Relaxed crystal structures

LaAlN2 (Pnma), relaxed in r2SCAN:
{"group": "Pnma", "cell": {"a": 5.841, "b": 3.286, "c": 12.056}, "sites": [["La", "4c", 0.0707, 0.25, 0.1662], ["Al", "4c", 0.3776, 0.25, 0.9387], ["N", "4c", 0.2474, 0.25, 0.8005], ["N", "4c", 0.1992, 0.25, 0.5193]]}

LaWN2 (Pnma), relaxed in r2SCAN:
{"group": "Pnma", "cell": {"a": 6.036, "b": 3.343, "c": 10.944}, "sites": [["La", "4c", 0.0775, 0.25, 0.1439], ["W", "4c", 0.4479, 0.25, 0.9115], ["N", "4c", 0.1525, 0.25, 0.737], ["N", "4c", 0.2401, 0.25, 0.4843]]}

YNbN2 (Pnma), relaxed in r2SCAN:
{"group": "Pnma", "cell": {"a": 5.66, "b": 3.249, "c": 10.954}, "sites": [["Y", "4c", 0.089, 0.25, 0.1374], ["Nb", "4c", 0.4153, 0.25, 0.8889], ["N", "4c", 0.1601, 0.25, 0.7567], ["N", "4c", 0.2455, 0.25, 0.4953]]}

ZnThN2 (Pnma), relaxed in r2SCAN:
{"group": "Pnma", "cell": {"a": 5.837, "b": 3.384, "c": 11.13}, "sites": [["Th", "4c", 0.1656, 0.25, 0.1359], ["Zn", "4c", 0.3161, 0.25, 0.8803], ["N", "4c", 0.0726, 0.25, 0.7375], ["N", "4c", 0.282, 0.25, 0.4747]]}

YTcN2 (Pnma), relaxed in r2SCAN:
{"group": "Pnma", "cell": {"a": 5.638, "b": 3.119, "c": 10.687}, "sites": [["Y", "4c", 0.0745, 0.25, 0.1486], ["Tc", "4c", 0.44, 0.25, 0.9038], ["N", "4c", 0.1722, 0.25, 0.7544], ["N", "4c", 0.2482, 0.25, 0.4968]]}

ScMoN2 (Pnma), relaxed in revTPSS:
{"group": "Pnma", "cell": {"a": 5.476, "b": 3.035, "c": 10.222}, "sites": [["Sc", "4c", 0.0819, 0.25, 0.1468], ["Mo", "4c", 0.4268, 0.25, 0.9052], ["N", "4c", 0.1591, 0.25, 0.7542], ["N", "4c", 0.2759, 0.25, 0.4986]]}

ThVN2 (Pnma), relaxed in r2SCAN:
{"group": "Pnma", "cell": {"a": 5.702, "b": 3.338, "c": 10.997}, "sites": [["Th", "4c", 0.082, 0.25, 0.1435], ["V", "4c", 0.427, 0.25, 0.9033], ["N", "4c", 0.158, 0.25, 0.7474], ["N", "4c", 0.2316, 0.25, 0.4881]]}

Ca2NF (Pnma), relaxed in revTPSS:
{"group": "Pnma", "cell": {"a": 11.674, "b": 3.525, "c": 5.987}, "sites": [["Ca", "4c", 0.257, 0.25, 0.5907], ["Ca", "4c", 0.988, 0.25, 0.2228], ["N", "4c", 0.1325, 0.25, 0.9274], ["F", "4c", 0.3975, 0.25, 0.9171]]}

Sr2NF (Pnma), relaxed in r2SCAN:
{"group": "Pnma", "cell": {"a": 12.462, "b": 3.754, "c": 6.403}, "sites": [["Sr", "4c", 0.2545, 0.25, 0.5821], ["Sr", "4c", 0.9895, 0.25, 0.2254], ["N", "4c", 0.1312, 0.25, 0.9269], ["F", "4c", 0.3927, 0.25, 0.9152]]}

Ca2NH (Pnma), relaxed in revTPSS:
{"group": "Pnma", "cell": {"a": 11.697, "b": 3.542, "c": 5.997}, "sites": [["Ca", "4c", 0.2553, 0.25, 0.5867], ["Ca", "4c", 0.9876, 0.25, 0.2206], ["N", "4c", 0.1324, 0.25, 0.9269], ["H", "4c", 0.3944, 0.25, 0.9171]]}

ScTcN2 (Pnma), relaxed in r2SCAN:
{"group": "Pnma", "cell": {"a": 5.424, "b": 2.958, "c": 10.382}, "sites": [["Sc", "4c", 0.0807, 0.25, 0.1514], ["Tc", "4c", 0.4334, 0.25, 0.9034], ["N", "4c", 0.1609, 0.25, 0.7578], ["N", "4c", 0.2646, 0.25, 0.5017]]}

YReN2 (Pnma), relaxed in revTPSS:
{"group": "Pnma", "cell": {"a": 5.642, "b": 3.098, "c": 10.676}, "sites": [["Y", "4c", 0.0754, 0.25, 0.1477], ["Re", "4c", 0.4431, 0.25, 0.9013], ["N", "4c", 0.1741, 0.25, 0.7536], ["N", "4c", 0.252, 0.25, 0.4956]]}

TmTcN2 (Pnma), relaxed in r2SCAN:
{"group": "Pnma", "cell": {"a": 5.565, "b": 3.068, "c": 10.6}, "sites": [["Tm", "4c", 0.0756, 0.25, 0.1491], ["Tc", "4c", 0.4385, 0.25, 0.9036], ["N", "4c", 0.1714, 0.25, 0.7551], ["N", "4c", 0.2543, 0.25, 0.498]]}
